Relaxed structures from a DFT study of an ordered monolayer of the thiol C11H24S (R-SH → RS* + H*, R = undecyl, H* on a surface anion) on bare monoclinic ZrO2(-111)

They can include metastable forms, forms that only their symmetry keeps from distorting, and reference structures, such as a clean host or a free molecule. Many lattices were held, and may come from another functional. Learned potentials proposed many of the starting structures, and made any amorphous part.

A slab (22 C, 48 H, 24 O, 2 S and 12 Zr atoms), relaxed in rev-vdW-DF2 with the first 12 atoms held:
108
Lattice="6.3199 3.705 0 -5.6504 3.705 0 0 0 42" pbc="T T F"
O -3.968 3.232 1
O 5.032 4.147 1.446
O -1.214 4.237 1.537
Zr -2.443 2.347 1.899
O 2.582 4.364 1.927
O 1.8 2.027 2.142
Zr 3.832 2.599 2.155
Zr 0.589 0.353 2.428
Zr 0.657 3.833 2.431
O 0.226 5.848 2.948
O -0.562 2.257 3.149
O -3.377 3.098 3.498
O 3.758 2.942 4.146
O 1.041 3.9 4.524
O 0.249 0.312 4.745
Zr -0.102 5.772 5.062
Zr -0.272 2.298 5.336
O -1.389 4.169 5.285
Zr -3.366 3.561 5.516
O -2.234 1.724 5.573
Zr 2.794 3.856 5.776
O 1.803 1.863 6.114
O 1.649 5.686 6.299
O 4.579 3.004 6.647
O -0.263 2.666 7.405
O -3.042 3.608 7.722
O 2.453 3.733 7.888
Zr 1.486 1.747 8.284
Zr 4.545 3.282 8.63
Zr 2.063 5.705 8.553
O -5.384 3.835 8.74
O 0.046 5.145 8.704
Zr -1.269 3.575 8.99
O -2.223 1.583 9.197
O -2.363 5.465 9.358
O 0.471 2.666 9.955
H 0.977 3.335 10.494
S 1.922 5.317 11.121
H -0.433 5.884 11.2
H 0.619 7.332 11.187
C 0.488 6.326 11.625
H -2.707 2.716 11.786
H 1.721 1.112 11.883
H 3.047 2.274 11.921
S -1.758 3.737 11.9
C -2.972 5.046 12.377
H -0.741 1.132 13.079
H 4.14 3.825 13.088
C 0.368 6.437 13.137
C 5.151 3.92 13.529
H -0.025 5.493 13.555
H 1.377 6.565 13.571
H 0.637 2.596 13.836
H 2.067 3.621 13.83
C 2.519 1.498 13.893
C 1.644 2.704 14.281
H -3.556 4.277 14.322
H -2.132 5.316 14.352
H -1.587 2.53 14.964
C 5.043 4.102 15.036
H 3.243 5.292 14.976
C -2.065 1.642 15.421
H -0.259 0.455 15.469
H 4.579 3.207 15.491
C 1.514 2.891 15.801
H -0.284 4.107 15.764
H 1.213 5.038 15.793
H 1.038 1.996 16.244
H 2.526 2.941 16.249
C 0.726 4.141 16.217
C -2.18 1.831 16.927
H -3.94 3.083 16.851
H -2.42 3.978 16.885
C -2.934 3.098 17.315
H -1.167 1.853 17.373
H 3.64 4.655 17.373
C 0.595 4.31 17.737
H -1.164 5.579 17.707
H 0.36 6.465 17.742
H 0.084 3.426 18.162
H 1.604 4.316 18.191
C -0.154 5.579 18.161
H 0.83 0.836 18.76
H 2.357 1.716 18.8
C -3.072 3.27 18.824
H -3.59 2.39 19.247
C -3.814 4.542 19.224
H -2.065 3.272 19.284
H 3.616 3.319 19.645
H 5.144 4.196 19.68
C -0.286 5.745 19.679
C 4.625 3.313 20.1
H -0.806 4.865 20.102
H 0.722 5.742 20.137
C 1.695 1.009 20.736
H -0.06 2.297 20.687
H 1.477 3.177 20.73
C 0.955 2.288 21.117
H -4.478 3.835 21.155
H -2.95 4.71 21.196
C 4.494 3.478 21.616
H 2.732 4.771 21.615
H -2.048 1.947 21.663
H 3.974 2.597 22.035
C 3.754 4.752 22.027
H 5.502 3.475 22.071
H 0.858 2.402 22.209
H 3.671 4.834 23.122

A slab (22 C, 48 H, 24 O, 2 S and 12 Zr atoms), relaxed in rev-vdW-DF2 with the first 12 atoms held:
108
Lattice="6.3199 3.705 0 -5.6504 3.705 0 0 0 42" pbc="T T F"
O -3.968 3.232 1
O 5.032 4.147 1.446
O -1.214 4.237 1.537
Zr -2.443 2.347 1.899
O 2.582 4.364 1.927
O 1.8 2.027 2.142
Zr 3.832 2.599 2.155
Zr 0.589 0.353 2.428
Zr 0.657 3.833 2.431
O 0.226 5.848 2.948
O -0.562 2.257 3.149
O -3.377 3.098 3.498
O 3.766 2.96 4.149
O 1.053 3.922 4.53
O 0.242 0.307 4.754
Zr -0.107 5.776 5.068
O -1.403 4.167 5.214
Zr -0.278 2.313 5.329
Zr -3.367 3.574 5.508
O -2.229 1.72 5.603
Zr 2.801 3.849 5.8
O 1.787 1.877 6.09
O 1.648 5.695 6.348
O 4.545 2.906 6.679
O -0.226 2.806 7.37
O -3.033 3.665 7.658
O 2.417 3.742 7.91
Zr 1.49 1.784 8.257
Zr 2.069 5.769 8.517
O 0.245 0.17 8.597
Zr 4.546 3.288 8.68
O -2.202 1.566 8.981
Zr -1.306 3.604 8.961
O 0.152 5.17 9.017
O -2.362 5.462 9.325
O 0.37 2.608 9.983
H 0.093 1.876 10.568
S -3.073 2.96 10.904
S 5.049 3.231 11.601
H -0.776 5.598 11.694
H -3.051 5.209 11.75
H 1.023 0.726 12.038
C -3.539 4.279 12.078
H 2.754 3.462 12.36
H 3.748 4.9 12.523
C 3.73 3.82 12.727
H -1.255 2.875 13.219
H -1.107 4.614 13.435
C -3.156 3.899 13.511
H -3.689 2.968 13.788
C -1.661 3.727 13.794
C 3.922 3.535 14.221
H -3.557 4.68 14.187
H 0.326 6.584 14.241
H -0.53 0.914 14.412
H 3.53 2.538 14.477
C 5.356 3.652 14.73
H 3.275 4.255 14.761
H 0.619 2.707 15.129
C -1.379 3.546 15.286
H 0.58 4.465 15.285
H -1.857 2.613 15.642
C 0.105 3.536 15.655
H -1.878 4.361 15.848
C 5.478 3.504 16.247
H 1.812 6.356 16.217
H 1.12 0.699 16.383
H -0.678 6.278 16.568
C -5.039 3.482 16.721
H 4.933 4.327 16.751
H 2.317 2.552 17.084
C 0.329 3.41 17.163
H 2.298 4.311 17.228
H -0.168 2.492 17.53
C 1.797 3.391 17.586
H -0.186 4.247 17.674
H -2.898 2.458 18.169
C -4.872 3.343 18.233
H -2.893 4.215 18.307
H 0.934 6.132 18.58
H 0.264 0.478 18.74
C -3.407 3.305 18.67
H 3.951 2.381 19.06
C 1.976 3.269 19.1
H 3.957 4.139 19.196
H 1.458 2.358 19.456
C 3.436 3.23 19.551
H 1.462 4.115 19.597
H -1.251 2.282 20.124
C -3.217 3.187 20.183
H -1.229 4.042 20.226
H 2.586 5.985 20.55
C -1.75 3.144 20.61
H -3.72 4.038 20.682
C 3.599 3.111 21.067
H -0.069 5.903 21.06
H 5.602 3.966 21.195
H 3.07 2.207 21.42
C 5.06 3.06 21.51
H 3.091 3.963 21.555
H 0.415 2.112 22.099
C -1.556 3.053 22.125
H 0.462 3.885 22.204
H -2.088 2.162 22.507
C -0.086 2.99 22.541
H -2.04 3.923 22.605
H -0.496 6.68 22.604
H 0.024 2.921 23.634

A slab (11 C, 24 H, 24 O, 1 S and 12 Zr atoms), relaxed in rev-vdW-DF2 with the first 12 atoms held:
72
Lattice="6.3199 3.705 0 -5.6504 3.705 0 0 0 42" pbc="T T F"
O -3.968 3.232 1
O 5.032 4.147 1.446
O -1.214 4.237 1.537
Zr -2.443 2.347 1.899
O 2.582 4.364 1.927
O 1.8 2.027 2.142
Zr 3.832 2.599 2.155
Zr 0.589 0.353 2.428
Zr 0.657 3.833 2.431
O 0.226 5.848 2.948
O -0.562 2.257 3.149
O -3.377 3.098 3.498
O 3.767 2.964 4.146
O 1.051 3.916 4.527
O 0.243 0.314 4.754
Zr -0.097 5.774 5.055
O -1.399 4.167 5.214
Zr -0.279 2.316 5.343
Zr -3.366 3.577 5.512
O -2.223 1.72 5.614
Zr 2.794 3.857 5.785
O 1.788 1.881 6.103
O 1.654 5.697 6.319
O 4.537 2.898 6.657
O -0.226 2.82 7.396
O -2.996 3.667 7.669
O 2.442 3.754 7.903
Zr 1.505 1.787 8.266
O 0.254 0.177 8.5
Zr 2.09 5.769 8.533
Zr 4.572 3.282 8.62
O -2.15 1.557 9.013
Zr -1.307 3.595 9.003
O 0.153 5.193 9.023
O -2.346 5.487 9.367
O 0.405 2.624 9.983
H 0.92 3.208 10.574
S -3.3 2.841 10.89
H 5.763 3.744 10.899
H 1.418 1.27 11.612
H 3.437 3.725 11.893
C -4.346 3.93 11.931
C 0.51 7.204 11.904
H 0.448 6.104 12.016
H -1.085 1.56 12.748
H 1.065 3.874 12.842
C 3.846 3.613 12.917
C 5.269 4.177 12.942
H -3.944 3.845 12.955
H 3.874 2.525 13.124
H 2.892 5.388 13.678
C 1.475 3.765 13.868
H -1.318 3.94 13.881
C 2.905 4.305 13.9
H 5.703 4.046 13.953
H 1.484 2.677 14.076
H 0.498 5.546 14.613
C -0.872 3.891 14.895
H 3.307 4.208 14.928
C 0.544 4.467 14.858
H -3.643 3.994 14.968
H -0.821 2.814 15.15
H -1.866 5.674 15.616
H 0.986 4.408 15.872
C -1.788 4.605 15.891
C -3.191 4.002 15.977
H -3.114 2.941 16.28
H 1.423 2.1 16.634
C 1.536 1.046 16.937
H -1.321 4.583 16.895
H 0.531 0.596 16.966
H -3.713 4.742 17.963

A slab (11 C, 24 H, 24 O, 1 S and 12 Zr atoms), relaxed in rev-vdW-DF2 with the first 12 atoms held:
72
Lattice="6.3199 3.705 0 -5.6504 3.705 0 0 0 42" pbc="T T F"
O -3.968 3.232 1
O 5.032 4.147 1.446
O -1.214 4.237 1.537
Zr -2.443 2.347 1.899
O 2.582 4.364 1.927
O 1.8 2.027 2.142
Zr 3.832 2.599 2.155
Zr 0.589 0.353 2.428
Zr 0.657 3.833 2.431
O 0.226 5.848 2.948
O -0.562 2.257 3.149
O -3.377 3.098 3.498
O 3.767 2.973 4.145
O 1.05 3.908 4.521
O 0.246 0.319 4.749
Zr -0.1 5.774 5.059
O -1.4 4.169 5.212
Zr -0.273 2.314 5.328
Zr -3.369 3.575 5.514
O -2.214 1.725 5.624
Zr 2.794 3.863 5.785
O 1.792 1.883 6.111
O 1.654 5.693 6.297
O 4.535 2.91 6.658
O -0.21 2.854 7.385
O -2.993 3.655 7.677
O 2.465 3.769 7.915
Zr 1.53 1.784 8.275
O 0.245 0.197 8.459
Zr 4.57 3.306 8.624
Zr 2.092 5.773 8.56
Zr -1.267 3.592 8.956
O 0.134 5.218 8.979
O -2.139 1.597 9.095
O -2.334 5.472 9.362
O 0.428 2.641 9.969
H 0.953 3.156 10.613
H -0.051 0.422 10.848
S -3.717 2.737 10.983
H 3.942 3.459 11.59
C -5.204 3.57 11.66
H 0.015 5.406 11.697
C 0.142 6.305 12.33
H 0.781 0.627 12.382
H 1.608 2.978 12.52
C 4.429 3.253 12.566
H 4.561 4.248 13.031
H -2.235 5.09 13.01
H 0.57 5.95 13.284
C 3.484 2.412 13.423
H -0.676 2.695 13.47
C 2.082 3.014 13.522
H 2.155 4.088 13.774
H 1.19 1.216 14.34
H 3.912 2.308 14.439
H -3.029 2.506 14.443
C 1.174 2.307 14.527
C -0.27 2.806 14.496
H -0.29 3.891 14.712
H -1.164 0.99 15.257
C -1.179 2.074 15.482
H 1.588 2.438 15.546
C -2.624 2.572 15.473
H 0.901 5.991 15.458
H -2.644 3.647 15.738
H 2.796 4.433 16.144
C 2.792 5.501 16.431
H -0.766 2.175 16.505
C 1.356 6.022 16.462
H -4.999 3.365 16.803
H 0.718 5.427 17.135
H 3.222 5.543 17.449

A slab (11 C, 24 H, 24 O, 1 S and 12 Zr atoms), relaxed in rev-vdW-DF2 with the first 12 atoms held:
72
Lattice="6.3199 3.705 0 -5.6504 3.705 0 0 0 42" pbc="T T F"
O -3.968 3.232 1
O 5.032 4.147 1.446
O -1.214 4.237 1.537
Zr -2.443 2.347 1.899
O 2.582 4.364 1.927
O 1.8 2.027 2.142
Zr 3.832 2.599 2.155
Zr 0.589 0.353 2.428
Zr 0.657 3.833 2.431
O 0.226 5.848 2.948
O -0.562 2.257 3.149
O -3.377 3.098 3.498
O 3.769 2.97 4.141
O 1.051 3.92 4.526
O 0.243 0.315 4.754
Zr -0.097 5.775 5.053
O -1.4 4.166 5.2
Zr -0.279 2.318 5.344
Zr -3.364 3.583 5.514
O -2.218 1.723 5.626
Zr 2.791 3.86 5.78
O 1.785 1.886 6.101
O 1.658 5.7 6.331
O 4.518 2.885 6.638
O -0.21 2.859 7.398
O -2.984 3.669 7.667
O 2.45 3.762 7.895
Zr 1.512 1.795 8.272
O 0.233 0.189 8.391
Zr 2.089 5.785 8.525
Zr 4.57 3.293 8.592
O -2.155 1.553 9.048
Zr -1.3 3.583 9.001
O 0.164 5.212 9.007
O -2.328 5.484 9.349
O 0.406 2.609 9.993
H 0.352 1.945 10.71
H 2.13 4.661 10.676
S -3.456 3.33 10.857
H -0.111 5.57 11.442
C 2.579 5.317 11.462
H 3.56 4.869 11.691
H 3.103 2.041 12.425
C 0.231 5.787 12.472
H 0.233 6.889 12.578
C 1.648 5.236 12.667
H 1.571 4.165 12.924
H -0.815 4.07 13.24
H 0.699 1.809 13.397
C -0.744 5.153 13.465
C -2.15 5.747 13.459
H 2.127 5.73 13.531
H 3.545 3.1 13.784
H -3.117 3.91 14.022
C 1.125 1.794 14.422
C -3.097 4.96 14.367
H -1.687 1.569 14.471
H -0.327 5.221 14.49
H 1.141 2.846 14.765
H -5.494 3.643 14.982
C 0.211 0.984 15.342
H -2.682 4.937 15.395
C -1.201 1.553 15.468
H 2.294 5.057 15.655
H -1.143 2.611 15.79
H 4.167 3.428 16.129
H 0.669 0.933 16.349
C 4.242 4.483 16.454
C 2.843 5.077 16.61
H -3.425 2.424 16.938
H 2.244 4.525 17.351
H 4.747 4.462 17.438
